Relaxed point defects in BaAgSmSrO5 (Pmc21)

Each is one defect in a periodic cell, named by the atoms that it adds and removes. Nearby atoms may have rearranged, and its site needn't be the most stable one. Unless it was free, the lattice is the bulk crystal's, which may come from another functional.

One O vacancy (Ag8Ba8O39Sm8Sr8, charge +1, atomic moments summing to 0.9 μB), loosely relaxed in r2SCAN:
71
Lattice="-5.9557 6.8119 6.7763 -5.9557 6.8119 -6.7763 -5.9557 -6.8119 6.7763" pbc="T T T"
O -7.363 6.213 -4.301
Ag -5.923 5.208 -3.392
O -8.925 8.384 -3.378
O -4.479 4.217 -2.474
O -7.357 4.311 -2.386
Sm -8.912 6.323 -2.249
Sr -8.914 9.693 -1.169
Sr -8.915 2.924 -1.147
Sr -2.959 3.012 -1.048
O -10.453 7.438 -0.929
O -7.374 7.439 -0.931
Ag -5.912 1.655 -0.012
Ba -5.886 5.079 0.002
Ag -11.869 8.429 0.036
Ba -11.867 11.886 -0.038
O -8.925 5.233 0.052
O -10.48 2.536 1.013
O -7.356 2.544 1.003
O -4.506 2.581 1.01
Sm -8.915 7.228 1.051
O -10.42 9.306 1.074
Sm -8.912 0.57 1.175
Sm -2.96 0.58 1.223
Sr -8.916 3.938 2.276
O -10.445 -0.628 2.437
O -7.374 -0.624 2.434
O -13.342 6.226 2.405
O -4.501 -0.621 2.451
O -7.49 6.424 2.645
O -10.312 6.462 2.662
Ag -5.945 -1.604 3.38
O -8.907 1.569 3.391
Ba -11.887 1.828 3.393
Ba -5.937 1.818 3.391
Ag -11.845 5.279 3.41
Ag -5.968 5.273 3.412
O -14.871 8.437 3.406
Ba -12.075 8.567 3.387
O -7.391 -2.58 4.309
O -4.513 -2.501 4.389
O -13.347 4.287 4.385
O -10.404 4.266 4.424
O -7.395 4.262 4.41
O -4.485 4.299 4.385
Sm -8.91 -0.473 4.54
Sm -14.859 6.298 4.562
Sm -8.907 6.158 4.701
Sr -8.908 2.842 5.629
O -10.388 7.623 5.733
O -7.415 7.647 5.671
O -10.473 0.659 5.834
O -7.351 0.657 5.837
O -16.416 7.486 5.837
O -13.308 7.486 5.831
Ba -11.922 5.073 6.721
Ag -5.958 -5.158 6.753
Ba -5.986 -1.733 6.78
O -8.918 -1.545 6.758
Ag -11.911 1.619 6.811
O -14.859 5.279 6.778
O -8.87 5.31 6.821
O -7.376 -4.249 7.776
O -10.478 2.585 7.757
O -7.344 2.576 7.763
Sm -8.912 0.529 7.948
O -13.362 2.484 7.863
Sr -14.867 4.075 8.889
Sr -8.906 -2.829 9.047
Sr -8.91 3.975 8.979
O -10.447 -0.587 9.194
Ba -11.702 1.764 10.162

One Ag vacancy (Ag7Ba8O40Sm8Sr8, charge -3), relaxed in r2SCAN:
71
Lattice="-5.9557 6.8119 6.7763 -5.9557 6.8119 -6.7763 -5.9557 -6.8119 6.7763" pbc="T T T"
O -7.405 6.138 -4.356
Ag -5.954 5.212 -3.387
O -7.393 4.341 -2.365
O -4.518 4.339 -2.364
Sm -8.926 6.301 -2.212
Sr -8.933 2.87 -1.192
Sr -2.977 2.87 -1.192
Sr -8.968 9.68 -1.158
O -7.377 7.51 -1.001
O -10.475 7.433 -0.921
Ag -11.91 1.638 0.008
Ag -5.955 1.607 -0.02
Ba -5.955 5.074 -0.039
O -8.859 5.237 -0.03
Ba -11.911 5.134 0.339
O -7.382 2.527 0.979
O -4.529 2.527 0.98
O -10.483 2.578 0.99
O -10.489 9.346 1.004
Sm -8.946 0.501 1.178
Sm -2.962 0.502 1.179
Sm -8.922 7.317 1.186
Sr -8.97 3.962 2.243
O -10.456 -0.681 2.419
O -13.444 6.197 2.361
O -10.379 6.199 2.36
O -7.372 6.151 2.433
O -7.405 -0.608 2.511
O -4.502 -0.606 2.514
Ba -11.911 8.15 3.308
Ag -5.954 -1.634 3.387
O -8.889 1.569 3.377
O -3.016 1.571 3.377
Ba -5.957 1.718 3.35
Ag -5.956 5.182 3.388
O -8.878 8.39 3.405
Ba -11.916 2.159 3.456
O -7.395 -2.577 4.339
O -4.515 -2.577 4.341
O -13.461 4.249 4.421
O -10.363 4.248 4.421
O -7.364 4.264 4.385
O -4.546 4.266 4.386
Sm -14.813 6.21 4.514
Sm -9.006 6.212 4.516
Sm -8.937 -0.513 4.564
Sr -8.9 2.868 5.618
O -10.486 0.697 5.778
O -13.344 7.439 5.807
O -10.476 7.439 5.81
O -7.388 0.618 5.855
O -16.421 7.454 5.861
O -7.399 7.456 5.857
Ba -11.914 5.007 6.43
O -9.006 -1.576 6.745
Ag -11.91 1.64 6.769
Ag -5.955 1.626 6.772
Ba -5.957 5.106 6.77
O -14.938 5.259 6.812
O -8.877 5.26 6.813
O -7.384 -4.233 7.764
O -7.377 2.532 7.781
O -13.321 2.569 7.769
O -10.5 2.57 7.769
Sm -8.944 0.506 7.962
Sr -8.898 -2.849 9.017
Sr -14.894 3.921 8.996
Sr -8.927 3.922 8.996
O -10.496 -0.661 9.206
O -8.99 1.58 10.18
Ba -11.911 1.747 10.163

One Ag vacancy (Ag7Ba8O40Sm8Sr8, charge -2, atomic moments summing to 0.9 μB), relaxed in r2SCAN:
71
Lattice="-5.9557 6.8119 6.7763 -5.9557 6.8119 -6.7763 -5.9557 -6.8119 6.7763" pbc="T T T"
O -7.403 6.113 -4.39
Ag -5.954 5.206 -3.398
O -7.391 4.345 -2.365
O -4.519 4.344 -2.364
Sm -8.931 6.297 -2.212
Sr -8.932 2.882 -1.186
Sr -2.978 2.881 -1.186
Sr -8.958 9.677 -1.165
O -7.383 7.493 -0.981
O -10.471 7.447 -0.929
Ag -11.911 1.631 0.003
Ag -5.955 1.618 -0.011
Ba -5.955 5.076 -0.037
O -8.891 5.243 -0.02
Ba -11.911 5.117 0.31
O -7.383 2.53 0.992
O -4.527 2.53 0.993
O -10.485 2.573 0.985
O -10.484 9.348 0.988
Sm -8.943 0.509 1.18
Sm -2.966 0.509 1.18
Sm -8.926 7.314 1.183
Sr -8.965 3.964 2.236
O -10.46 -0.702 2.385
O -13.45 6.174 2.418
O -10.373 6.175 2.415
O -7.373 6.156 2.438
O -7.403 -0.6 2.507
O -4.504 -0.6 2.51
Ba -11.91 8.187 3.327
Ag -5.955 -1.625 3.388
O -8.936 1.569 3.381
O -2.971 1.57 3.381
Ba -5.957 1.726 3.355
Ba -11.913 2.057 3.428
Ag -5.955 5.183 3.388
O -8.898 8.393 3.4
O -7.391 -2.576 4.335
O -4.519 -2.576 4.337
O -13.42 4.269 4.412
O -10.401 4.269 4.412
O -7.372 4.265 4.383
O -4.537 4.266 4.383
Sm -8.989 6.249 4.512
Sm -14.832 6.25 4.512
Sm -8.933 -0.516 4.564
Sr -8.909 2.865 5.611
O -7.393 0.633 5.847
O -10.481 0.68 5.798
O -13.346 7.461 5.81
O -10.473 7.46 5.814
O -16.419 7.446 5.862
O -7.401 7.447 5.859
Ba -11.911 5.044 6.495
O -8.974 -1.569 6.756
Ag -11.91 1.629 6.774
Ag -5.955 1.627 6.767
Ba -5.957 5.094 6.764
O -14.888 5.243 6.782
O -8.929 5.244 6.784
O -7.381 -4.239 7.76
O -13.328 2.544 7.775
O -10.494 2.545 7.776
O -7.382 2.534 7.765
Sm -8.939 0.503 7.96
Sr -8.903 -2.848 9.012
Sr -14.892 3.92 8.994
Sr -8.929 3.92 8.995
O -10.494 -0.656 9.213
O -8.97 1.581 10.177
Ba -11.911 1.756 10.158

One Ba vacancy (Ag8Ba7O40Sm8Sr8, charge -2), loosely relaxed in r2SCAN:
71
Lattice="-5.9557 6.8119 6.7763 -5.9557 6.8119 -6.7763 -5.9557 -6.8119 6.7763" pbc="T T T"
O -7.394 6.116 -4.336
Ag -5.954 5.155 -3.382
O -7.379 4.23 -2.394
O -4.533 4.225 -2.393
Sm -8.989 6.273 -2.185
Sr -8.927 9.688 -1.206
Sr -9.011 2.92 -1.138
Sr -2.896 2.92 -1.139
O -7.385 7.498 -1.013
O -10.429 7.594 -1.042
Ag -11.91 1.629 0.01
Ag -5.954 1.641 0.018
Ba -5.958 5.072 -0.03
O -8.79 5.284 0
Ag -11.91 8.368 0.008
O -7.388 2.559 1.005
O -4.523 2.559 1.01
O -10.491 9.292 1.017
O -10.451 2.389 1.081
Sm -8.925 0.509 1.204
Sm -2.984 0.509 1.204
Sm -8.969 7.309 1.158
Sr -9.004 3.962 2.172
O -10.466 -0.7 2.441
O -7.377 -0.616 2.48
O -4.53 -0.617 2.48
O -7.397 6.204 2.465
O -13.394 6.257 2.582
O -10.43 6.262 2.583
Ag -11.91 5.188 3.34
Ag -5.954 -1.625 3.409
O -8.933 1.552 3.378
O -2.974 1.552 3.376
Ba -11.921 1.713 3.365
Ba -5.956 1.754 3.398
Ag -5.954 5.208 3.371
O -14.905 8.397 3.409
O -8.916 8.396 3.405
Ba -11.911 8.542 3.396
O -7.43 -2.615 4.236
O -4.479 -2.618 4.235
O -13.327 4.239 4.333
O -10.488 4.247 4.336
O -7.384 4.284 4.359
O -4.523 4.286 4.358
Sm -8.875 -0.537 4.589
Sm -14.89 6.331 4.554
Sm -8.929 6.33 4.554
Sr -8.938 2.875 5.57
O -10.482 0.68 5.765
O -7.445 0.778 5.751
O -16.436 7.489 5.801
O -7.379 7.489 5.795
O -13.347 7.456 5.87
O -10.47 7.456 5.873
Ag -11.91 1.618 6.748
Ba -11.914 5.072 6.741
Ba -5.96 5.067 6.747
O -9.082 -1.53 6.777
O -14.888 5.237 6.772
O -8.925 5.238 6.771
O -13.345 2.523 7.745
O -10.473 2.523 7.742
O -7.366 2.482 7.802
O -7.417 -4.424 7.852
Sm -8.891 0.495 7.931
Sr -8.859 -2.85 8.949
Sr -14.899 3.907 8.986
Sr -8.919 3.905 8.986
O -10.469 -0.603 9.242
Ba -11.91 1.784 10.149

One Sm vacancy (Ag8Ba8O40Sm7Sr8, charge -3), relaxed in r2SCAN:
71
Lattice="-5.9557 6.8119 6.7763 -5.9557 6.8119 -6.7763 -5.9557 -6.8119 6.7763" pbc="T T T"
O -7.395 6.174 -4.302
Ag -5.952 5.169 -3.403
O -4.516 4.249 -2.414
O -7.377 4.289 -2.373
Sm -8.934 6.331 -2.227
Sr -2.979 2.753 -1.244
Sr -8.934 9.711 -1.16
Sr -8.936 2.899 -1.14
O -10.481 7.495 -0.981
O -7.387 7.496 -0.984
O -8.932 5.259 -0.066
Ag -11.89 1.668 0.044
Ag -5.98 1.669 0.045
Ba -11.879 5.071 -0.026
Ba -5.991 5.071 -0.028
O -10.431 2.586 1.024
O -7.44 2.586 1.025
O -4.556 2.604 1.013
O -10.487 9.342 0.983
Sm -2.977 0.449 1.09
Sm -8.935 0.55 1.196
Sm -8.938 7.315 1.241
O -10.614 6.083 2.195
O -7.256 6.084 2.194
Sr -8.936 4.061 2.344
O -10.473 -0.629 2.47
O -7.396 -0.627 2.471
O -4.518 -0.638 2.474
O -13.366 6.22 2.494
O -8.934 8.553 3.217
Ag -11.946 5.148 3.344
Ag -5.924 5.149 3.344
Ag -5.962 -1.642 3.374
O -8.936 1.518 3.418
O -2.981 1.586 3.377
Ba -11.898 1.728 3.373
Ba -5.971 1.728 3.373
O -14.886 8.392 3.411
Ba -11.702 8.436 3.409
O -10.657 3.984 4.276
O -7.213 3.984 4.274
O -7.398 -2.562 4.363
O -4.537 -2.522 4.404
O -13.377 4.329 4.407
O -4.493 4.33 4.408
Sm -8.935 -0.529 4.593
Sm -14.889 6.336 4.591
Sr -8.935 2.96 5.588
O -7.401 0.638 5.848
O -10.467 0.637 5.852
O -16.431 7.495 5.858
O -13.348 7.494 5.858
O -10.497 7.498 5.926
O -7.372 7.497 5.923
Ba -11.702 5.127 6.646
Ba -6.171 5.128 6.647
O -8.932 -1.548 6.798
Ag -11.908 1.633 6.766
Ag -5.961 1.633 6.766
O -14.891 5.29 6.783
O -8.936 5.131 6.986
O -7.36 -4.21 7.788
O -13.34 2.528 7.759
O -10.483 2.538 7.77
O -7.386 2.538 7.768
Sm -8.934 0.539 7.972
Sr -14.891 4.003 8.924
Sr -8.934 -2.875 8.983
Sr -8.935 3.863 9.085
O -10.458 -0.589 9.273
Ba -12.132 1.625 10.188

One interstitial O atom (Ag8Ba8O41Sm8Sr8, charge -2), loosely relaxed in r2SCAN:
73
Lattice="-5.9557 6.8119 6.7763 -5.9557 6.8119 -6.7763 -5.9557 -6.8119 6.7763" pbc="T T T"
O -7.48 6.074 -4.124
O -8.884 8.405 -3.374
Ag -5.928 5.082 -3.249
O -7.45 4.257 -2.342
O -4.745 3.957 -2.16
Sm -8.916 6.3 -2.195
Sr -8.929 9.712 -1.181
Sr -8.926 2.868 -1.15
Sr -2.95 2.86 -1.137
O -7.36 7.445 -0.906
O -10.448 7.503 -0.949
Ag -5.941 1.636 0.004
Ba -11.869 5.082 -0.008
Ba -6.016 5.056 0.036
O -8.885 5.304 0.026
Ag -11.878 8.473 -0.003
Ba -11.919 11.903 0.033
O -10.536 2.875 0.787
O -4.51 2.512 1.04
O -7.353 2.616 0.974
O -10.442 9.325 1.025
Sm -2.856 0.504 1.209
Sm -8.916 7.336 1.173
Sm -9.212 0.44 1.302
O -11.373 0.281 1.35
Sr -8.954 3.927 2.217
O -7.344 -0.576 2.415
O -4.49 -0.618 2.438
O -13.33 6.144 2.429
O -10.452 6.153 2.444
O -7.371 6.199 2.457
O -10.108 -1.067 2.901
Ba -11.945 1.678 3.324
Ba -5.956 1.749 3.328
O -14.812 8.4 3.312
Ag -5.943 -1.583 3.38
O -9.064 1.599 3.397
Ag -11.9 5.205 3.407
Ag -5.944 5.209 3.39
O -8.905 8.369 3.378
Ba -11.929 8.539 3.403
O -7.392 4.26 4.322
O -7.388 -2.509 4.371
O -4.504 -2.506 4.374
O -13.342 4.338 4.423
O -10.475 4.34 4.443
O -4.519 4.27 4.358
Sm -14.899 6.347 4.585
Sm -8.909 6.323 4.568
Sm -8.863 -0.521 4.679
O -16.466 7.703 5.509
Sr -8.932 2.909 5.608
O -13.3 7.51 5.74
O -7.354 0.783 5.76
O -7.408 7.52 5.764
O -10.422 0.61 5.949
O -10.451 7.437 5.875
Ag -5.97 -5.017 6.621
O -8.856 -1.55 6.805
Ag -11.879 1.649 6.769
Ba -11.937 5.142 6.781
O -14.97 5.298 6.768
O -8.84 5.27 6.803
O -7.411 -4.217 7.739
O -13.318 2.612 7.681
O -10.468 2.604 7.75
O -7.358 2.551 7.78
Sm -8.905 0.549 7.978
Sr -8.916 -2.852 8.997
Sr -14.821 3.846 9.037
Sr -8.909 3.948 9.015
O -10.451 -0.619 9.242
Ba -11.883 1.777 10.145

One interstitial O atom (Ag8Ba8O41Sm8Sr8, charge -1, atomic moments summing to 0.9 μB), loosely relaxed in r2SCAN:
73
Lattice="-5.9557 6.8119 6.7763 -5.9557 6.8119 -6.7763 -5.9557 -6.8119 6.7763" pbc="T T T"
O -7.455 6.104 -4.149
O -8.914 8.398 -3.371
Ag -5.956 5.1 -3.271
O -4.643 4.067 -2.252
O -7.429 4.25 -2.338
Sm -8.918 6.305 -2.191
Sr -8.934 2.881 -1.167
Sr -8.927 9.711 -1.174
Sr -2.954 2.866 -1.136
O -10.458 7.493 -0.942
O -7.37 7.465 -0.917
Ag -5.949 1.631 0.013
Ba -11.874 5.094 -0.001
Ba -5.994 5.064 0.03
O -8.886 5.302 0.026
Ag -11.893 8.457 0.001
O -10.529 2.845 0.795
O -4.52 2.529 1.029
O -7.379 2.568 0.994
O -10.463 9.339 1.014
Sm -9.016 0.504 1.238
Sm -2.908 0.503 1.21
Sm -8.919 7.338 1.182
O -11.253 0.311 1.345
Sr -8.949 3.943 2.215
O -7.365 -0.607 2.447
O -4.509 -0.624 2.449
O -13.331 6.148 2.434
O -10.457 6.163 2.452
O -7.371 6.19 2.452
O -10.247 -0.941 2.768
O -14.818 8.39 3.329
Ag -5.947 -1.596 3.39
O -9.034 1.58 3.384
Ba -11.929 1.718 3.372
Ba -5.938 1.753 3.36
Ag -11.9 5.205 3.406
Ag -5.945 5.206 3.391
O -8.908 8.371 3.393
Ba -11.92 8.543 3.399
O -7.388 4.27 4.341
O -7.383 -2.522 4.376
O -4.514 -2.511 4.375
O -13.339 4.321 4.413
O -10.474 4.325 4.431
O -4.522 4.274 4.37
Sm -8.894 -0.523 4.641
Sm -14.899 6.34 4.577
Sm -8.911 6.319 4.577
Sr -8.927 2.902 5.607
O -16.463 7.687 5.55
O -7.372 0.744 5.775
O -13.328 7.491 5.799
O -7.394 7.492 5.809
O -10.443 0.619 5.918
O -10.456 7.446 5.878
Ag -5.963 -5.043 6.649
O -8.875 -1.553 6.794
Ag -11.89 1.646 6.777
Ba -11.929 5.109 6.777
Ba -5.958 5.052 6.779
O -14.949 5.305 6.777
O -8.86 5.265 6.808
O -13.326 2.601 7.713
O -7.396 -4.257 7.767
O -7.365 2.543 7.779
O -10.471 2.587 7.756
Sm -8.91 0.538 7.972
Sr -8.915 -2.86 8.997
Sr -14.858 3.878 9.036
Sr -8.915 3.943 9.01
O -10.454 -0.629 9.237
Ba -11.886 1.766 10.139

One interstitial Ag atom (Ag9Ba8O40Sm8Sr8, charge +3), loosely relaxed in r2SCAN:
73
Lattice="-5.9557 6.8119 6.7763 -5.9557 6.8119 -6.7763 -5.9557 -6.8119 6.7763" pbc="T T T"
O -6.966 6.473 -4.567
Ag -5.905 5.237 -3.415
O -7.473 4.456 -2.528
O -4.655 4.178 -2.338
Sm -9.052 6.251 -2.109
Sr -3.002 2.848 -1.185
Sr -8.91 2.872 -1.193
Sr -9.097 9.769 -1.062
O -7.474 7.437 -0.867
O -10.536 7.463 -0.921
Ag -5.887 1.613 -0.067
Ba -6.009 5.053 -0.033
O -8.975 5.212 0.013
Sm -8.439 0.26 0.905
O -7.368 2.541 0.852
O -4.534 2.519 0.995
O -10.725 2.812 1.025
O -10.538 9.34 1.012
Sm -2.958 0.492 1.186
Sm -8.972 7.323 1.192
Ag -10.67 1.065 2.132
Sr -8.916 3.951 2.177
O -7.197 -0.664 2.394
O -13.385 6.185 2.406
O -7.439 6.152 2.425
O -10.203 -0.858 2.524
O -4.382 -0.764 2.516
O -10.494 6.179 2.475
O -8.983 1.525 3.226
Ba -11.919 8.563 3.333
Ag -5.898 -1.669 3.422
O -3.079 1.558 3.428
Ba -5.846 1.752 3.373
Ag -11.951 5.231 3.389
Ag -5.992 5.194 3.356
O -8.98 8.364 3.394
Ba -12.565 2.008 3.803
O -7.411 4.227 4.315
O -4.557 4.301 4.343
O -7.41 -2.514 4.371
O -10.524 4.302 4.39
O -13.446 4.351 4.353
O -4.566 -2.603 4.482
Sm -14.92 6.31 4.474
Sm -8.928 6.284 4.525
Sm -8.925 -0.592 4.66
Sr -8.962 2.879 5.575
O -7.447 0.746 5.73
O -13.225 7.415 5.681
O -7.304 7.445 5.705
O -10.503 0.65 5.809
O -10.365 7.4 5.922
O -16.325 7.515 5.99
Ag -6.012 -5.108 6.704
Ba -6.045 5.068 6.713
O -14.797 5.171 6.722
Ba -6.037 -1.709 6.799
O -8.944 -1.543 6.755
Ag -11.935 1.562 6.831
Ag -6.013 1.631 6.769
Ba -11.727 4.975 6.752
O -8.848 5.228 6.797
O -7.52 -4.294 7.675
O -10.503 2.557 7.724
O -13.35 2.487 7.812
O -7.436 2.529 7.755
Sm -8.972 0.548 7.935
Sr -9.016 -2.811 8.914
Sr -14.855 3.834 9.043
Sr -8.948 3.88 9.011
O -10.509 -0.626 9.203
Ba -11.91 1.736 10.148
O -8.994 1.574 10.158

One interstitial Ag atom (Ag9Ba8O40Sm8Sr8, charge +1), loosely relaxed in r2SCAN:
73
Lattice="-5.9557 6.8119 6.7763 -5.9557 6.8119 -6.7763 -5.9557 -6.8119 6.7763" pbc="T T T"
O -7.386 6.182 -4.336
Ag -5.952 5.183 -3.411
O -7.36 4.172 -2.496
O -4.524 4.268 -2.431
Sm -8.825 6.41 -2.267
Sr -8.793 2.592 -1.423
O -7.252 7.874 -1.415
Sr -3.027 2.823 -1.212
Sr -8.922 9.688 -1.15
O -10.434 7.489 -0.946
O -8.235 5.807 -0.115
Ag -11.882 1.646 -0.026
Ag -5.96 1.569 -0.005
Ba -5.815 4.979 0.001
Ba -11.897 11.866 0.025
Ag -9.792 4.553 0.178
O -10.405 2.613 0.904
O -7.406 2.487 0.955
O -4.552 2.52 0.964
O -10.52 9.36 1.023
Sm -8.899 0.467 1.148
Sm -2.974 0.495 1.158
Sm -8.949 7.428 1.314
O -7.363 -0.68 2.446
O -10.463 -0.637 2.439
O -13.374 6.083 2.412
O -10.455 6.104 2.402
O -4.498 -0.696 2.46
Sr -8.753 3.711 2.544
O -7.452 6.178 2.672
O -3.067 1.577 3.302
Ba -11.872 1.796 3.301
Ba -11.885 8.531 3.337
Ag -5.927 -1.655 3.434
O -8.95 1.529 3.402
Ba -5.846 1.656 3.41
Ag -11.896 5.164 3.368
O -8.98 8.382 3.441
Ag -5.965 5.154 3.458
O -7.416 -2.56 4.369
O -4.501 4.228 4.376
O -13.33 4.265 4.369
O -10.466 4.265 4.404
O -4.475 -2.538 4.472
Sm -8.991 -0.484 4.513
O -7.327 4.202 4.516
Sm -14.883 6.178 4.564
Sm -8.933 6.253 4.621
Sr -8.94 2.851 5.716
O -7.416 0.65 5.814
O -10.444 0.666 5.848
O -13.317 7.368 5.806
O -16.401 7.404 5.866
O -10.465 7.42 5.857
O -7.379 7.434 5.877
Ag -11.918 1.63 6.723
Ba -6.546 -1.691 6.764
O -9.025 -1.585 6.771
Ag -5.96 1.598 6.779
Ba -11.912 5.033 6.774
O -14.859 5.217 6.783
O -8.934 5.209 6.806
O -7.384 -4.232 7.709
O -13.374 2.464 7.78
O -7.406 2.474 7.801
O -10.523 2.465 7.871
Sm -9.019 0.519 8.004
Sr -8.98 -2.95 9.026
Sr -14.875 3.951 8.994
Sr -8.948 3.95 8.989
O -10.527 -0.719 9.211
O -8.952 1.438 10.131
Ba -11.949 1.703 10.152

One interstitial Ag atom (Ag9Ba8O40Sm8Sr8, charge +2, atomic moments summing to 0.9 μB), loosely relaxed in r2SCAN:
73
Lattice="-5.9557 6.8119 6.7763 -5.9557 6.8119 -6.7763 -5.9557 -6.8119 6.7763" pbc="T T T"
O -7.33 6.255 -4.332
Ag -5.928 5.235 -3.382
O -4.56 4.247 -2.374
O -7.393 4.331 -2.435
Sm -9.018 6.226 -2.149
Sr -2.989 2.844 -1.176
Sr -8.935 2.866 -1.182
Sr -9.101 9.748 -1.087
O -10.517 7.436 -0.91
O -7.476 7.486 -0.9
Ag -5.926 1.597 -0.068
Ba -6.01 5.055 -0.043
O -8.891 5.256 -0.002
Sm -8.533 0.187 0.866
O -7.404 2.499 0.87
O -10.644 2.925 0.886
O -4.569 2.536 0.965
O -10.52 9.347 1.005
Sm -2.993 0.459 1.155
Sm -8.955 7.335 1.175
Sr -8.864 4.017 2.148
O -7.224 -0.783 2.274
Ag -10.481 1.358 2.256
O -13.374 6.179 2.409
O -7.414 6.183 2.432
O -4.438 -0.766 2.47
O -10.296 -0.727 2.488
O -10.481 6.185 2.467
Ba -11.923 8.556 3.342
Ag -5.916 -1.68 3.392
O -8.733 1.538 3.401
O -3.154 1.569 3.417
Ba -5.896 1.738 3.351
Ag -11.937 5.2 3.364
Ag -5.981 5.21 3.362
O -8.934 8.378 3.413
Ba -12.651 1.925 3.713
O -13.433 4.314 4.327
O -10.496 4.272 4.341
O -7.399 4.276 4.341
O -4.562 4.293 4.336
O -7.407 -2.513 4.38
Sm -14.92 6.303 4.441
O -4.553 -2.555 4.476
Sm -8.932 6.299 4.528
Sm -8.947 -0.602 4.669
Sr -8.944 2.892 5.588
O -13.248 7.366 5.694
O -10.503 0.659 5.797
O -7.439 0.698 5.805
O -7.334 7.41 5.835
O -10.402 7.411 5.893
O -16.35 7.507 5.94
Ba -11.735 4.955 6.728
O -14.88 5.137 6.674
Ba -6.034 5.09 6.748
Ag -5.985 -5.125 6.764
Ba -6.014 -1.688 6.775
O -8.959 -1.555 6.765
Ag -11.93 1.588 6.807
Ag -5.992 1.627 6.774
O -8.898 5.22 6.764
O -10.492 2.544 7.745
O -7.491 -4.319 7.753
O -13.34 2.509 7.804
O -7.404 2.556 7.752
Sm -8.957 0.558 7.934
Sr -9.033 -2.816 8.903
Sr -14.875 3.851 9.048
Sr -8.912 3.916 9.006
O -10.496 -0.619 9.205
O -8.957 1.574 10.143
Ba -11.919 1.74 10.15

One interstitial Ba atom (Ag8Ba9O40Sm8Sr8, charge +2), loosely relaxed in r2SCAN:
73
Lattice="-5.9557 6.8119 6.7763 -5.9557 6.8119 -6.7763 -5.9557 -6.8119 6.7763" pbc="T T T"
O -7.313 6.268 -4.382
Ag -5.933 5.275 -3.374
O -8.898 8.39 -3.319
O -7.406 4.339 -2.526
O -4.565 4.314 -2.356
Sm -8.9 6.338 -2.211
Sr -8.918 9.651 -1.126
Sr -3.091 2.975 -1.033
Ba -8.672 2.948 -0.904
O -10.435 7.426 -0.884
O -7.335 7.464 -0.868
Ba -11.811 4.962 -0.019
O -8.889 5.273 0.05
Ag -11.893 8.412 0.022
Ba -5.862 5.187 0.09
Ag -5.93 1.594 0.177
O -4.481 2.582 1.049
O -10.492 9.394 0.958
O -10.46 2.437 1.081
Sm -9.014 7.258 1.14
Sm -2.955 0.621 1.215
O -7.267 2.559 1.255
Sm -8.876 0.563 1.366
O -13.206 5.702 2.063
Sr -8.907 3.937 2.361
O -10.45 6.043 2.437
O -7.39 -0.674 2.548
O -4.487 -0.62 2.498
O -7.458 6.186 2.516
O -10.411 -0.554 2.6
Ag -5.922 -1.645 3.424
Ba -11.897 1.768 3.431
Ag -11.899 5.142 3.4
Ag -5.939 5.289 3.436
O -9.198 8.362 3.437
Ba -11.755 8.688 3.409
O -8.879 1.598 3.512
Ba -5.912 1.781 3.486
O -14.116 7.884 3.466
O -4.415 -2.563 4.318
O -7.394 -2.566 4.408
O -7.35 4.319 4.437
O -4.513 4.292 4.383
O -13.334 4.305 4.487
O -10.498 4.317 4.535
Sm -8.917 -0.51 4.607
Sm -9.06 6.229 4.674
Sm -14.815 6.141 4.793
O -16.521 7.643 5.486
Sr -8.925 2.84 5.659
O -7.337 0.535 5.902
O -10.504 7.474 5.926
O -7.496 7.554 5.865
O -10.416 0.677 5.983
O -13.348 7.292 6.237
Ba -5.927 5.08 6.724
Ag -5.947 -5.19 6.755
O -9.039 -1.612 6.787
O -8.912 5.33 6.781
Ag -11.883 1.661 6.891
Ba -11.86 5.057 6.865
O -15.106 5.309 6.893
O -7.372 2.571 7.716
O -7.333 -4.306 7.845
O -13.409 2.564 7.79
Sm -8.709 0.307 7.903
O -10.444 2.655 7.854
Sr -8.724 4.232 8.782
Sr -14.984 4.034 8.966
Sr -8.905 -2.921 9.096
O -10.452 -0.446 9.314
Sr -10.089 2.021 10.127
Ba -12.846 1.741 10.28

One interstitial Sr atom (Ag8Ba8O40Sm8Sr9, charge +2), relaxed in r2SCAN:
73
Lattice="-5.9557 6.8119 6.7763 -5.9557 6.8119 -6.7763 -5.9557 -6.8119 6.7763" pbc="T T T"
O -7.474 6.157 -4.342
Ag -5.955 5.27 -3.407
O -4.533 4.278 -2.458
O -7.368 4.288 -2.421
Sm -9.073 6.211 -2.168
Sr -8.942 2.817 -1.197
Sr -2.98 2.819 -1.205
Sr -9.049 9.76 -1.103
O -7.484 7.527 -0.99
O -10.527 7.433 -0.899
Ag -5.953 1.58 -0.059
Ba -5.949 5.05 -0.121
O -8.911 5.304 -0.059
Ag -11.9 1.639 0.049
Ba -11.892 5.06 0.019
Ba -11.852 11.961 0.014
Ag -11.922 8.42 0.067
O -4.543 2.547 0.882
O -7.373 2.574 0.85
O -10.466 9.37 0.975
Sm -8.752 0.31 1.064
Sm -3.082 0.411 1.061
O -10.465 2.608 1.051
Sm -8.932 7.407 1.151
Sr -8.734 4.195 1.94
O -7.282 -1.117 2.008
O -4.512 -0.79 2.366
O -10.459 6.15 2.419
O -7.363 6.228 2.384
O -10.462 -0.441 2.515
O -13.353 6.113 2.46
Ag -5.965 -1.688 3.332
O -8.185 1.079 3.36
O -3.255 1.524 3.372
Ba -12.855 1.702 3.395
Ba -5.826 1.851 3.352
Sr -10.082 2.074 3.376
Ag -11.889 5.146 3.37
Ag -5.968 5.226 3.364
O -14.854 8.383 3.414
O -8.932 8.369 3.381
Ba -11.9 8.573 3.38
O -7.428 4.253 4.248
O -13.365 4.226 4.34
O -10.369 4.267 4.32
O -4.567 4.287 4.35
O -7.4 -2.514 4.422
O -4.562 -2.512 4.468
Sm -14.892 6.281 4.534
Sm -8.913 6.294 4.502
Sm -8.875 -0.663 4.702
O -10.506 0.876 5.458
Sr -8.718 3.018 5.848
O -13.325 7.347 5.822
O -10.457 7.388 5.819
O -7.352 7.442 5.84
O -16.388 7.479 5.905
O -7.452 0.549 6.115
Ag -11.901 1.62 6.676
Ba -11.835 4.95 6.693
O -15.018 5.184 6.725
O -8.9 5.216 6.748
O -9.164 -1.508 6.817
O -7.473 -4.263 7.712
O -10.436 2.463 7.72
O -13.299 2.469 7.781
O -7.327 2.605 7.853
Sm -8.91 0.55 8.035
Sr -9.05 -2.797 8.89
Sr -14.883 3.873 9.021
Sr -8.928 3.92 9.062
O -10.465 -0.578 9.303
Ba -11.92 1.738 10.135
